Relaxed surfaces of Pd6SnSbTe (I4mm)

Miller indices refer to the conventional cell with roughly a = 4.1 Å, c = 21.0 Å. A slab's termination, or an adsorbate's site, needn't be the most stable one. Unless it was free, the lattice is the bulk crystal's, which may come from another functional.

A (114) slab (30 Pd, 5 Sb, 5 Sn and 5 Te atoms), relaxed in r2SCAN with the first 12 atoms held:
45
Lattice="5.6939 0 0 2.8469 11.8759 0 0 0 25.6623" pbc="T T F"
Pd 2.847 4.128 10.874
Te 5.694 4.408 11.027
Sb 5.694 0.501 12.137
Pd 4.27 10.213 12.577
Pd 7.117 10.213 12.577
Sn 2.847 7.766 12.861
Pd 5.694 7.784 12.872
Pd 1.423 5.365 13.172
Pd 4.27 5.365 13.172
Pd 5.694 2.763 13.373
Te 2.847 3.043 13.526
Sb 5.694 11.012 14.635
Sb 5.694 3.128 7.305
Pd 1.408 1.022 7.643
Pd 4.288 1.022 7.644
Sn 2.847 10.522 7.889
Pd 5.694 10.507 7.947
Pd 4.282 8.165 8.209
Pd 7.106 8.164 8.209
Pd 5.693 5.47 8.402
Te 2.848 5.9 8.445
Sb 2.847 1.904 9.587
Pd 4.283 11.566 10.109
Pd 7.105 11.567 10.109
Pd 2.847 9.13 10.41
Sn 5.694 9.098 10.372
Pd 4.264 6.703 10.662
Pd 7.124 6.702 10.661
Pd 4.265 8.88 15.1
Pd 7.123 8.88 15.1
Pd 2.847 6.431 15.303
Sn 5.694 6.435 15.336
Pd 1.42 4.002 15.631
Pd 4.274 4.001 15.631
Pd 2.847 1.377 15.909
Te 5.695 1.688 16.068
Sb 2.847 9.546 17.225
Pd 4.283 7.339 17.507
Pd 7.106 7.338 17.507
Pd 5.694 5 17.784
Sn 2.848 4.998 17.851
Pd 1.426 2.673 18.146
Pd 4.271 2.672 18.147
Pd 5.698 0.082 18.207
Te 2.848 0.466 18.527

A (215) slab (42 Pd, 7 Sb, 7 Sn and 7 Te atoms), relaxed in r2SCAN with the first 27 atoms held:
63
Lattice="9.0028 0 0 -4.5014 11.3525 0 0 0 25.2606" pbc="T T F"
Sb -2.701 9.4 10.446
Pd 7.202 2.139 10.64
Pd 4.501 11.307 10.603
Pd 5.402 4.312 10.682
Te 3.601 6.384 10.768
Pd 2.701 0.311 11.429
Sn 0.9 2.515 11.458
Pd -0.9 4.669 11.509
Pd -2.701 7.034 11.468
Sb 2.701 10.114 12.099
Pd 5.402 0.668 12.256
Pd 3.601 2.852 12.293
Pd 1.801 5.026 12.335
Te 0 7.098 12.421
Pd 8.103 1.025 13.082
Sn 6.302 3.229 13.111
Pd 2.701 7.748 13.121
Pd 4.501 5.383 13.162
Sb -0.9 10.828 13.752
Pd 1.801 1.382 13.909
Pd 0 3.566 13.946
Pd -1.801 5.74 13.988
Te 5.402 7.812 14.074
Pd 4.501 1.739 14.735
Sn 2.701 3.943 14.764
Pd 0.9 6.097 14.815
Pd -0.9 8.462 14.774
Sb 4.456 8.021 7.317
Pd 5.457 0.666 7.487
Pd 3.697 2.818 7.517
Te 1.938 4.776 7.473
Pd 2.754 9.888 7.5
Sn 8.128 1.033 8.168
Pd 6.327 3.141 8.203
Pd 4.46 5.579 8.155
Pd -3.569 10.232 8.173
Sb 0.854 8.676 8.703
Pd 0.026 3.528 8.931
Pd 1.783 1.412 8.984
Te -1.822 5.518 9.031
Pd -0.897 10.574 8.97
Pd 0.903 6.243 9.635
Sn 4.49 1.761 9.826
Pd 1.761 10.909 9.845
Pd 2.69 3.934 9.899
Sb 0.018 0.289 15.498
Pd 5.381 4.305 15.477
Pd 7.224 2.183 15.61
Pd 3.611 6.513 15.578
Te 1.894 8.708 15.79
Pd 0.926 2.623 16.373
Pd 4.635 9.185 16.363
Pd -0.17 10.513 16.358
Sn -0.812 4.779 16.457
Pd 6.291 6.688 16.634
Pd 3.548 3.004 17.161
Pd 1.759 5.13 17.232
Pd 0.009 7.366 17.168
Sb 5.477 1.232 17.3
Te -2 9.06 17.635
Pd 6.287 3.656 17.914
Sn 4.352 5.433 18.021
Pd 2.768 7.547 17.973

A (101) slab (18 Pd, 3 Sb, 3 Sn and 3 Te atoms), relaxed in r2SCAN with the first 9 atoms held:
27
Lattice="4.0262 0 0 -2.0131 10.6146 0 0 0 25.2698" pbc="T T F"
Te 2.013 5.314 11.093
Pd 0 7.148 11.447
Pd 2.013 9.091 11.823
Pd 2.013 0.43 12.2
Sb 0 2.088 12.52
Pd 0 4.619 13.009
Pd 2.013 6.766 13.424
Sn 0 8.688 13.795
Pd 0 0.049 14.177
Te 2.013 6.308 7.136
Pd 0 7.96 7.557
Pd 2.013 9.837 8.011
Pd 2.013 1.184 8.358
Sb 0 2.79 8.438
Pd 0 5.348 8.928
Pd 2.013 7.496 9.519
Sn 0 9.461 9.856
Pd 0 0.851 10.253
Te 2.013 4.545 15.129
Pd 0 6.367 15.371
Pd 2.013 8.306 15.65
Pd 0 10.252 16.168
Sb 0 1.248 16.604
Pd 0 3.86 16.758
Pd 2.013 6.135 17.36
Sn 0 7.845 17.757
Pd 2.013 9.56 18.027

A (217) slab (42 Pd, 7 Sb, 7 Sn and 7 Te atoms), relaxed in r2SCAN with the first 23 atoms held:
63
Lattice="9.0028 0 0 0.9003 12.1791 0 0 0 24.9616" pbc="T T F"
Pd 2.701 4.485 10.479
Sn 4.501 2.344 10.722
Pd 6.302 0.157 10.992
Te 3.601 7.016 11.053
Pd 5.402 4.951 11.249
Pd 7.202 2.792 11.503
Pd 6.302 7.754 11.658
Pd 9.003 0.623 11.762
Sb 2.701 10.892 11.866
Pd 8.103 5.417 12.02
Sn 0.9 3.276 12.262
Pd 2.701 1.089 12.533
Te 9.003 7.947 12.594
Pd 1.801 5.883 12.79
Pd 3.601 3.724 13.044
Pd 2.701 8.686 13.199
Pd 5.402 1.555 13.303
Sb 8.103 11.823 13.406
Pd 4.501 6.349 13.561
Sn 6.302 4.208 13.803
Pd 8.103 2.021 14.073
Te 5.402 8.879 14.135
Pd 7.202 6.814 14.331
Sb 4.487 8.142 7.427
Pd 2.817 10.027 7.377
Pd 0.991 2.284 7.579
Sn 2.849 0.365 7.692
Te 1.898 4.876 7.921
Pd 5.498 10.44 7.959
Pd 3.669 2.949 8.205
Pd 5.434 0.89 8.463
Pd 4.459 5.844 8.599
Pd 8.169 10.927 8.734
Sb 0.934 9.041 8.777
Pd 6.282 3.487 8.953
Sn 8.039 1.382 9.155
Pd 1.796 11.505 9.446
Te 7.187 5.967 9.487
Pd 9.007 3.981 9.648
Pd 0.936 6.76 10.017
Pd 1.839 1.875 10.069
Sb 6.38 9.911 10.292
Pd 4.537 11.842 10.26
Pd 9.026 4.672 14.493
Pd 7.976 9.534 14.579
Pd 1.815 2.556 14.89
Sb 3.616 0.681 15.007
Pd 0.943 7.321 15.018
Sn 2.766 5.194 15.412
Pd 4.552 3.099 15.579
Te 2.026 9.918 15.755
Pd 3.632 7.823 15.86
Pd 8.917 11.693 15.983
Pd 5.383 5.696 16.12
Pd 4.705 10.555 16.172
Pd 7.193 3.669 16.305
Sb 9.004 1.794 16.635
Pd 6.322 8.233 16.669
Sn 8.113 6.252 16.852
Pd 0.878 4.227 17.054
Pd 9.01 8.891 17.121
Pd 1.744 6.765 17.508
Te 7.022 10.622 17.527

A (115) slab (54 Pd, 9 Sb, 9 Sn and 9 Te atoms), relaxed in r2SCAN with the first 27 atoms held:
81
Lattice="5.6939 0 0 2.8469 25.2407 0 0 0 24.1421" pbc="T T F"
Sb 5.694 13.253 10.667
Pd 2.847 3.564 10.945
Pd 2.847 8.609 10.943
Sn 5.694 8.592 10.931
Pd 1.423 11.056 10.89
Pd 4.27 11.056 10.89
Pd 1.423 6.173 11.003
Pd 4.27 6.173 11.003
Te 5.694 3.827 11.125
Sb 2.847 25.07 11.842
Pd 5.694 15.381 12.12
Sn 2.847 20.41 12.107
Pd 5.694 20.427 12.119
Pd 4.27 22.873 12.065
Pd 7.117 22.873 12.065
Pd 4.27 17.99 12.178
Pd 7.117 17.99 12.178
Te 2.847 15.645 12.3
Sb 2.847 11.647 13.018
Pd 1.423 9.45 13.241
Pd 4.27 9.45 13.241
Pd 5.694 1.958 13.296
Sn 2.847 6.986 13.282
Pd 5.694 7.004 13.294
Pd 1.423 4.567 13.354
Pd 4.27 4.567 13.354
Te 2.847 2.222 13.476
Sb 5.694 2.985 7.282
Pd 1.404 0.857 7.427
Pd 4.29 0.857 7.427
Sn 2.847 23.722 7.414
Pd 5.694 18.981 7.528
Te 2.847 19.072 7.511
Pd 4.268 21.379 7.515
Pd 7.12 21.379 7.515
Pd 5.694 23.703 7.467
Sb 2.847 14.706 8.431
Pd 5.694 5.18 8.638
Sn 2.847 10.209 8.567
Pd 5.694 10.193 8.641
Pd 1.43 12.605 8.6
Pd 4.264 12.605 8.6
Te 2.847 5.574 8.716
Pd 1.41 7.842 8.676
Pd 4.284 7.842 8.676
Sb 2.847 1.501 9.452
Pd 2.847 16.975 9.649
Pd 4.284 24.491 9.738
Pd 7.104 24.491 9.738
Pd 4.25 19.603 9.84
Pd 7.138 19.603 9.84
Pd 2.847 22.045 9.808
Sn 5.694 22.027 9.769
Te 5.694 17.277 9.915
Sb 5.694 23.45 14.24
Pd 2.847 18.832 14.393
Sn 5.694 18.823 14.431
Pd 4.266 21.277 14.439
Pd 7.121 21.277 14.439
Pd 2.847 13.742 14.493
Pd 4.273 16.388 14.5
Pd 7.114 16.388 14.5
Te 5.694 14.051 14.692
Sb 5.694 9.914 15.414
Pd 2.847 0.462 15.501
Pd 1.447 7.713 15.54
Pd 4.247 7.713 15.54
Pd 2.847 5.349 15.604
Pd 1.423 2.991 15.684
Pd 4.271 2.991 15.684
Sn 5.694 5.35 15.663
Te 5.694 0.751 15.821
Pd 5.694 12.205 16.631
Sb 2.847 21.671 16.619
Pd 4.282 19.459 16.67
Pd 7.105 19.459 16.67
Sn 2.847 17.118 16.813
Pd 5.694 17.105 16.758
Pd 4.262 14.767 16.858
Pd 7.126 14.767 16.858
Te 2.847 12.521 16.978

A (219) slab (48 Pd, 8 Sb, 8 Sn and 8 Te atoms), relaxed in r2SCAN with the first 27 atoms held:
72
Lattice="9.0028 0 0 -2.7008 13.201 0 0 0 25.4521" pbc="T T F"
Sn 4.501 2.777 10.681
Sb 2.701 11.399 10.819
Pd 5.402 5.427 10.901
Pd 6.302 8.259 10.98
Pd 6.302 0.636 11.205
Pd 7.202 3.313 11.405
Pd -0.9 5.98 11.611
Pd 0 1.189 11.915
Te 0 8.56 11.886
Sn 0.9 3.882 12.102
Sb -0.9 12.504 12.241
Pd 1.801 6.533 12.322
Pd 2.701 9.364 12.401
Pd 2.701 1.741 12.626
Pd 3.601 4.418 12.826
Pd 4.501 7.085 13.033
Pd 5.402 2.294 13.337
Te 5.402 9.665 13.308
Sn 6.302 4.987 13.524
Sb 7.202 0.409 13.662
Pd 7.202 7.638 13.744
Pd -0.9 10.47 13.823
Pd 8.103 2.847 14.048
Pd 0 5.523 14.248
Pd 0.9 8.19 14.454
Te 1.801 10.77 14.729
Pd 1.801 3.399 14.758
Pd -2.643 13.161 7.313
Pd 0.966 2.505 7.463
Te 1.906 5.012 7.583
Pd -0.842 11.152 7.85
Sn 2.767 0.505 7.873
Pd 3.656 3.051 8.107
Sb 0.87 9.32 8.12
Pd 4.485 5.713 8.256
Pd 1.845 11.655 8.405
Pd 5.435 1.072 8.592
Pd 6.298 3.673 8.798
Te 7.14 6.279 9.025
Pd 4.523 12.165 9.129
Sn 8.057 1.659 9.21
Sb 6.276 10.286 9.349
Pd -0.025 4.335 9.409
Pd 0.918 7.109 9.416
Pd -1.828 12.742 9.857
Pd 1.776 2.228 10.044
Pd 2.656 4.859 10.213
Te 3.573 7.411 10.431
Pd 3.603 0.107 10.51
Sn 2.723 6.076 14.925
Sb 3.627 1.564 15.13
Pd 3.613 8.727 15.123
Pd 4.399 11.438 15.054
Pd 4.517 3.974 15.52
Pd 5.404 6.621 15.547
Pd 6.404 9.21 15.954
Pd 8.034 0.486 16.234
Pd 7.236 4.616 16.216
Te -1.597 11.903 16.21
Sn -0.786 7.231 16.398
Sb 0.044 2.801 16.631
Pd 0.042 9.88 16.553
Pd 1.024 12.643 16.587
Pd 1.007 5.226 16.831
Pd 1.82 7.858 17.045
Pd 2.681 10.447 17.279
Pd 3.613 5.892 17.515
Sn 4.478 8.518 17.734
Pd 5.331 11.106 17.669
Te 3.377 12.925 17.871
Sb 5.403 4.064 18.016
Pd 6.281 6.585 18.082

A (113) slab (48 Pd, 8 Sb, 8 Sn and 8 Te atoms), relaxed in r2SCAN with the first 27 atoms held:
72
Lattice="5.6939 0 0 2.8469 22.5258 0 0 0 25.2387" pbc="T T F"
Pd 4.27 19.079 10.904
Pd 7.117 19.079 10.904
Pd 4.27 12.028 11.092
Pd 7.117 12.028 11.092
Pd 5.694 16.515 11.392
Te 2.847 16.811 11.513
Sn 5.694 9.628 11.646
Sb 2.847 2.328 11.732
Pd 2.847 9.647 11.654
Pd 1.423 7.276 12.221
Pd 4.27 7.276 12.221
Pd 1.423 0.226 12.409
Pd 4.27 0.226 12.409
Pd 2.847 4.713 12.709
Te 5.694 5.008 12.83
Sb 2.847 13.051 13.049
Pd 2.847 20.37 12.971
Sn 5.694 20.351 12.963
Pd 4.27 18 13.538
Pd 7.117 18 13.538
Pd 1.423 10.949 13.726
Pd 4.27 10.949 13.726
Pd 2.847 15.436 14.026
Te 5.694 15.731 14.147
Sn 2.847 8.548 14.28
Pd 5.694 8.568 14.288
Sb 5.694 1.248 14.366
Pd 1.466 2.24 7.268
Pd 4.228 2.24 7.268
Sn 5.694 22.449 7.751
Pd 2.847 22.487 7.785
Sb 2.847 15.138 7.931
Pd 4.249 20.19 8.288
Pd 7.139 20.19 8.288
Pd 4.251 13.088 8.509
Pd 7.136 13.088 8.509
Pd 2.847 17.574 8.807
Te 5.694 17.987 8.791
Sn 2.847 10.744 8.995
Sb 5.694 3.46 9.063
Pd 5.694 10.748 9.068
Pd 1.407 8.453 9.589
Pd 4.287 8.453 9.589
Pd 1.416 1.334 9.823
Pd 4.278 1.334 9.823
Pd 5.694 5.884 10.041
Te 2.847 6.253 10.101
Sb 5.694 14.173 10.342
Sn 2.847 21.425 10.322
Pd 5.694 21.442 10.366
Pd 1.425 6.184 14.829
Pd 4.269 6.184 14.829
Pd 4.248 21.648 15.052
Pd 7.14 21.648 15.052
Pd 5.694 3.639 15.343
Te 2.847 3.93 15.474
Sn 2.847 19.245 15.602
Pd 5.694 19.324 15.576
Sb 5.694 11.861 15.753
Pd 4.285 16.968 16.135
Pd 7.103 16.968 16.135
Pd 1.445 9.721 16.337
Pd 4.249 9.721 16.337
Pd 5.694 14.371 16.457
Te 2.847 14.811 16.718
Sb 2.847 0.082 16.925
Pd 2.847 7.412 16.868
Sn 5.694 7.42 16.937
Pd 1.422 5.123 17.461
Pd 4.272 5.123 17.461
Pd 2.847 2.528 17.74
Te 5.694 2.933 18.009

A (116) slab (30 Pd, 5 Sb, 5 Sn and 5 Te atoms), relaxed in r2SCAN with the first 9 atoms held:
45
Lattice="5.6939 0 0 0 13.4745 0 0 0 23.687" pbc="T T F"
Pd 0 1.232 11.544
Te 2.847 1.479 11.746
Pd 1.423 3.826 11.829
Pd 4.27 3.826 11.829
Sn 2.847 6.243 11.969
Pd 0 6.259 11.983
Pd 1.423 8.701 12.143
Pd 4.27 8.701 12.143
Sb 2.847 10.909 12.112
Pd 0 5.183 7.288
Te 2.847 5.28 7.273
Pd 1.426 7.574 7.479
Pd 4.268 7.574 7.479
Pd 0 9.885 7.639
Sn 2.847 9.911 7.584
Sb 2.847 0.911 7.789
Pd 1.437 12.27 7.791
Pd 4.257 12.27 7.791
Pd 2.847 3.031 9.245
Te 0 3.315 9.507
Pd 1.445 5.635 9.643
Pd 4.249 5.635 9.643
Sn 0 8.052 9.782
Pd 2.847 8.069 9.819
Sb 0 12.778 9.864
Pd 1.41 10.512 9.969
Pd 4.284 10.512 9.969
Pd 2.847 12.845 13.787
Pd 1.422 2.032 14
Pd 4.272 2.032 14
Te 0 13.174 13.988
Sn 0 4.465 14.146
Pd 2.847 4.475 14.111
Pd 1.428 6.907 14.364
Pd 4.266 6.907 14.364
Sb 0 9.087 14.359
Pd 0 11.217 15.816
Pd 1.433 0.236 16.217
Pd 4.261 0.236 16.217
Te 2.847 11.456 16.196
Pd 0 2.569 16.309
Sn 2.847 2.581 16.368
Pd 1.41 4.92 16.433
Pd 4.284 4.92 16.433
Sb 2.847 7.126 16.57

A (316) slab (54 Pd, 9 Sb, 9 Sn and 9 Te atoms), relaxed in r2SCAN with the first 36 atoms held:
81
Lattice="12.2124 0 0 5.3094 11.572 0 0 0 24.9291" pbc="T T F"
Pd 4.015 0.96 10.617
Te 6.942 6.621 10.726
Pd 6.877 1.748 10.771
Sn 9.543 2.626 10.847
Pd 9.531 7.534 10.771
Pd 12.255 3.483 10.942
Pd 12.215 8.403 10.855
Pd 14.909 9.269 10.942
Sb 5.133 10.252 10.925
Pd 7.333 9.243 11.812
Te 4.95 3.332 11.922
Pd 7.54 4.245 11.967
Pd 10.195 10.031 11.967
Sn 12.861 10.909 12.043
Pd 10.264 0.194 12.137
Pd 10.224 5.115 12.05
Pd 12.918 5.98 12.137
Sb 15.355 6.963 12.12
Pd 5.342 5.954 13.007
Te 2.959 0.043 13.117
Pd 5.549 0.956 13.162
Pd 8.233 1.826 13.246
Pd 8.204 6.742 13.162
Sn 10.87 7.62 13.238
Pd 10.927 2.691 13.333
Sb 13.364 3.674 13.316
Pd 13.582 8.477 13.333
Pd 3.351 2.665 14.203
Te 6.278 8.326 14.313
Pd 6.213 3.453 14.358
Sn 8.879 4.331 14.434
Pd 8.868 9.239 14.358
Pd 11.552 10.109 14.441
Sb 11.373 0.385 14.511
Pd 11.591 5.188 14.528
Pd 14.246 10.974 14.528
Te 7.763 5.004 7.181
Pd 10.233 5.903 7.326
Pd 13.171 11.509 7.329
Sn 10.31 0.996 7.389
Pd 12.798 1.896 7.43
Pd 12.887 6.694 7.407
Pd 15.572 7.581 7.54
Sb 5.707 8.509 7.488
Pd 7.965 7.52 8.235
Te 5.823 1.54 8.26
Pd 8.264 2.577 8.287
Sb 3.787 5.225 8.436
Pd 10.903 8.329 8.381
Pd 10.85 3.455 8.495
Sn 13.535 9.126 8.464
Pd 16.181 10.142 8.529
Pd 13.592 4.3 8.573
Pd 6.044 4.23 9.266
Te 8.993 9.849 9.494
Pd 8.861 5.027 9.616
Pd 11.534 10.815 9.551
Sb 1.865 2.014 9.682
Sn 11.546 5.91 9.673
Pd 8.913 0.173 9.759
Pd 11.634 1.006 9.801
Pd 14.263 6.721 9.802
Pd 6.76 11.03 15.333
Pd 6.872 5.921 15.575
Pd 4.342 0.071 15.705
Sn 6.869 1.109 15.68
Pd 9.508 1.881 15.693
Te 4.328 5.091 15.678
Pd 9.549 6.802 15.664
Pd 12.176 7.711 15.738
Sb 14.586 8.721 15.817
Pd 13.95 3.993 15.928
Pd 4.695 7.67 16.292
Pd 4.808 2.677 16.643
Pd 7.526 8.443 16.625
Pd 7.482 3.507 16.75
Te 2.396 1.544 16.782
Pd 10.102 4.29 16.761
Sn 10.12 9.22 16.785
Pd 12.646 10.289 16.825
Sb 12.305 5.557 17.134

A (318) slab (54 Pd, 9 Sb, 9 Sn and 9 Te atoms), relaxed in r2SCAN with the first 32 atoms held:
81
Lattice="12.2124 0 0 -3.9821 12.0932 0 0 0 24.7323" pbc="T T F"
Pd -0.621 3.146 10.572
Pd -2.612 9.193 10.572
Sb 0.488 5.522 10.741
Pd 2.024 10.049 10.729
Te 4.287 4.092 10.869
Pd 7.54 0.472 11.117
Pd 5.549 6.519 11.117
Sn 8.879 2.924 11.405
Pd 6.906 8.976 11.414
Pd 10.264 5.39 11.716
Pd 8.273 11.437 11.716
Sb 1.151 1.72 11.885
Pd 2.687 6.247 11.873
Te 4.95 0.29 12.013
Pd 6.213 2.716 12.261
Pd 4.222 8.763 12.261
Sn 5.561 11.214 12.548
Pd 7.57 5.173 12.558
Pd 10.927 1.588 12.86
Pd 8.936 7.634 12.86
Pd 3.351 2.444 13.017
Sb -2.167 10.01 13.029
Te 1.632 8.58 13.157
Pd 4.886 4.96 13.405
Pd 2.895 11.006 13.405
Pd 8.233 1.371 13.702
Sn 6.224 7.411 13.692
Pd 9.6 3.831 14.004
Pd 7.609 9.878 14.004
Sb -1.503 6.207 14.173
Pd 0.032 10.734 14.161
Te 2.296 4.777 14.301
Pd 1.373 2.527 7.409
Sb 2.45 4.799 7.443
Te 6.339 3.578 7.515
Pd 7.549 5.9 7.83
Pd 5.892 12.061 7.854
Sn 10.957 2.409 8.012
Pd 8.903 8.287 8.086
Pd 0.037 4.804 8.323
Sb 3.139 1.013 8.446
Pd -1.959 10.785 8.415
Pd 4.703 5.546 8.454
Te 3.24 11.837 8.52
Pd 8.292 2.148 8.735
Pd 6.252 8.091 8.832
Pd 9.58 4.523 9.125
Sn 7.606 10.454 9.098
Pd 0.608 0.845 9.425
Pd 5.413 1.786 9.462
Pd -1.257 6.983 9.462
Sb -0.162 9.316 9.5
Te 3.711 7.905 9.702
Pd 4.912 10.331 9.936
Pd 6.902 4.274 10.029
Sn 8.255 6.747 10.271
Pd 10.184 0.731 10.376
Pd 5.517 1.178 14.486
Pd 3.531 7.213 14.499
Pd 4.917 9.653 14.706
Sn 6.888 3.63 14.883
Pd 8.183 6.056 15.114
Pd 10.192 0.001 15.19
Pd 0.712 7.057 15.254
Sb 11.291 2.362 15.376
Te 2.893 1.023 15.593
Pd 4.186 3.353 15.678
Pd -2.176 10.534 15.682
Pd 2.401 9.451 15.881
Pd 5.539 5.759 15.958
Sn 3.445 11.947 15.984
Pd 8.783 2.231 16.225
Pd 1.391 3.167 16.172
Pd 6.81 8.203 16.211
Pd 2.872 5.638 16.703
Te -0.121 9.174 16.699
Sb 7.709 10.61 16.722
Pd 0.825 11.67 16.693
Pd 6.144 2.006 16.993
Sn 4.26 7.894 17.059
Pd 5.153 10.367 17.264

A (213) slab (36 Pd, 6 Sb, 6 Sn and 6 Te atoms), relaxed in r2SCAN with the first 20 atoms held:
54
Lattice="9.0028 0 0 -0.9003 10.7662 0 0 0 24.5643" pbc="T T F"
Pd 4.501 5.158 10.452
Pd 1.801 0.9 10.626
Pd 0 3.041 11.001
Pd 5.402 9.74 11.125
Te 7.202 5.075 11.404
Sn 4.501 1.146 11.492
Sb 0.9 8.105 11.549
Pd 2.701 3.267 11.873
Pd 8.103 9.965 11.997
Pd 0.9 5.61 12.195
Pd 7.202 1.352 12.369
Pd 5.402 3.493 12.744
Pd 1.801 10.191 12.868
Te 3.601 5.527 13.147
Sn 0.9 1.598 13.235
Sb 6.302 8.557 13.292
Pd 8.103 3.719 13.616
Pd 4.501 10.417 13.74
Pd 6.302 6.062 13.938
Pd 3.601 1.803 14.112
Pd -0.758 10.751 7.311
Pd 7.328 2.046 7.639
Pd 3.611 9.059 7.721
Te 5.565 3.974 7.893
Sn 2.713 0.262 8.084
Sb 8.012 7.256 8.066
Pd 0.924 2.356 8.413
Pd 6.313 9.101 8.522
Pd 8.055 4.734 8.694
Pd 5.382 0.531 8.942
Pd 3.606 2.634 9.202
Pd 0.024 9.222 9.398
Te 1.749 4.604 9.648
Sb 4.531 7.649 9.713
Sn 8.098 0.662 9.771
Pd 6.294 2.827 10.17
Pd 2.718 9.509 10.284
Pd 1.825 3.973 14.429
Pd 7.197 10.637 14.658
Sn 6.346 2.143 14.97
Te 0.165 6.095 15.012
Sb 2.737 9.091 15.155
Pd 1.802 0.151 15.515
Pd 4.5 4.054 15.495
Pd 2.891 6.527 15.631
Pd 0.023 2.284 15.828
Pd 7.185 7.853 15.775
Pd 7.265 4.529 16.138
Pd 4.51 0.563 16.318
Sn 2.639 2.489 16.67
Te 5.312 6.231 16.808
Pd 1.023 4.565 16.961
Pd 7.084 0.802 17.11
Sb 8.113 9.874 17.062

A (001) slab (6 Pd, 1 Sb, 1 Sn and 1 Te atoms), relaxed in RPBE with the first 4 atoms held:
9
Lattice="4.0975 0 0 0 4.0975 0 0 0 22.276" pbc="T T F"
Pd 2.049 0 9.373
Pd 0 2.049 9.373
Sn 0 0 11.372
Pd 2.049 2.049 11.397
Pd 0 0 7.272
Te 2.049 2.049 7.429
Pd 2.049 0 13.419
Pd 0 2.049 13.419
Sb 2.049 2.049 15.138

A (001) slab with C added as an adsorbate (1 C, 12 Pd, 2 Sb, 2 Sn and 2 Te atoms), relaxed in RPBE with the first 10 atoms held:
19
Lattice="4.0975 4.0975 0 -4.0975 4.0975 0 0 0 22.276" pbc="T T F"
Sb -2.049 2.049 5.888
Sb 2.049 2.049 5.888
Pd 0 2.049 7.607
Pd -2.049 4.097 7.607
Pd 2.049 4.097 7.607
Pd 0 6.146 7.607
Pd -2.049 2.049 9.629
Pd 2.049 2.049 9.629
Sn 0 0 9.654
Sn 0 4.097 9.654
Pd -0.076 2.046 11.641
Pd 2.049 3.968 11.615
Pd 0.076 6.144 11.641
Pd -2.049 4.2 11.718
Te -2.049 2.146 13.548
C 2.049 3.151 13.465
Pd 0.243 4.055 13.811
Pd 3.854 4.055 13.811
Te -2.049 5.365 14.518

A (001) slab with C added as an adsorbate (1 C, 12 Pd, 2 Sb, 2 Sn and 2 Te atoms), relaxed in RPBE with the first 12 atoms held:
19
Lattice="4.0975 4.0975 0 -4.0975 4.0975 0 0 0 22.276" pbc="T T F"
Pd 0 0 6.022
Pd 0 4.097 6.022
Te -2.049 2.049 6.179
Te 2.049 2.049 6.179
Pd 0 2.049 8.123
Pd -2.049 4.097 8.123
Pd 2.049 4.097 8.123
Pd 0 6.146 8.123
Sn 0 0 10.122
Pd -2.049 2.049 10.147
Pd 2.049 2.049 10.147
Sn 0 4.097 10.122
Pd 0.011 2.071 12.204
Pd -2.027 4.109 12.204
Pd 2.071 4.15 12.189
Pd 0.052 6.169 12.189
C 1.99 6.087 12.899
Sb 2.074 2.074 13.983
Sb -1.15 2.947 14.549

A (001) slab (12 Pd, 2 Sb, 2 Sn and 2 Te atoms), relaxed in RPBE with the first 10 atoms held:
18
Lattice="4.0975 4.0975 0 -4.0975 4.0975 0 0 0 22.276" pbc="T T F"
Sb -2.049 2.049 5.888
Sb 2.049 2.049 5.888
Pd 0 2.049 7.607
Pd -2.049 4.097 7.607
Pd 2.049 4.097 7.607
Pd 0 6.146 7.607
Pd -2.049 2.049 9.629
Pd 2.049 2.049 9.629
Sn 0 0 9.654
Sn 0 4.097 9.654
Pd 0.001 2.056 11.639
Pd -2.049 4.105 11.641
Pd 2.049 4.105 11.638
Pd -0.001 6.154 11.639
Te -2.049 2.06 13.587
Te 2.049 2.065 13.588
Pd -0.002 0.015 13.741
Pd 0.002 4.112 13.741

A (001) slab with O added as an adsorbate (1 O, 24 Pd, 4 Sb, 4 Sn and 4 Te atoms), relaxed in RPBE with the first 16 atoms held:
37
Lattice="8.195 0 0 0 8.195 0 0 0 22.276" pbc="T T F"
Pd 0 0 6.022
Pd 4.097 0 6.022
Pd 0 4.097 6.022
Pd 4.097 4.097 6.022
Te 2.049 2.049 6.179
Te 6.146 2.049 6.179
Te 2.049 6.146 6.179
Te 6.146 6.146 6.179
Pd 2.049 0 8.123
Pd 6.146 0 8.123
Pd 0 2.049 8.123
Pd 4.097 2.049 8.123
Pd 2.049 4.097 8.123
Pd 6.146 4.097 8.123
Pd 0 6.146 8.123
Pd 4.097 6.146 8.123
Sn 4.131 0 10.116
Sn 8.161 0 10.116
Pd 2.049 2.093 10.095
Pd 6.146 2.059 10.14
Pd 2.049 6.102 10.095
Pd 6.146 6.136 10.14
Sn 0.013 4.097 10.164
Sn 4.084 4.097 10.164
Pd 2.049 0 11.932
Pd 6.146 0 12.175
Pd 0.034 2.032 12.196
Pd 4.064 2.032 12.196
Pd 2.049 4.097 12.165
Pd 6.146 4.097 12.154
Pd 0.034 6.163 12.196
Pd 4.064 6.163 12.196
Sb 6.146 2.046 13.874
Sb 6.146 6.149 13.874
Sb 2.049 1.844 13.969
Sb 2.049 6.351 13.969
O 2.049 0 14.893

A (001) slab with O added as an adsorbate (1 O, 24 Pd, 4 Sb, 4 Sn and 4 Te atoms), relaxed in RPBE with the first 16 atoms held:
37
Lattice="8.195 0 0 0 8.195 0 0 0 22.276" pbc="T T F"
Pd 0 0 6.022
Pd 4.097 0 6.022
Pd 0 4.097 6.022
Pd 4.097 4.097 6.022
Te 2.049 2.049 6.179
Te 6.146 2.049 6.179
Te 2.049 6.146 6.179
Te 6.146 6.146 6.179
Pd 2.049 0 8.123
Pd 6.146 0 8.123
Pd 0 2.049 8.123
Pd 4.097 2.049 8.123
Pd 2.049 4.097 8.123
Pd 6.146 4.097 8.123
Pd 0 6.146 8.123
Pd 4.097 6.146 8.123
Pd 2.049 2.049 10.102
Pd 6.145 2.048 10.131
Sn 4.099 4.099 10.119
Sn 8.192 4.1 10.119
Pd 2.048 6.145 10.131
Pd 6.146 6.146 10.133
Sn 4.1 8.192 10.119
Sn 8.192 8.192 10.118
Pd 4.115 2.048 12.163
Pd 8.174 2.048 12.157
Pd 2.048 4.115 12.163
Pd 6.145 4.101 12.171
Pd 4.101 6.145 12.171
Pd 8.19 6.145 12.172
Pd 2.048 8.174 12.157
Pd 6.145 8.19 12.172
Sb 2.044 2.044 13.826
Sb 6.146 2.048 13.902
Sb 2.048 6.146 13.902
Sb 6.146 6.146 13.899
O 2.026 2.026 15.677
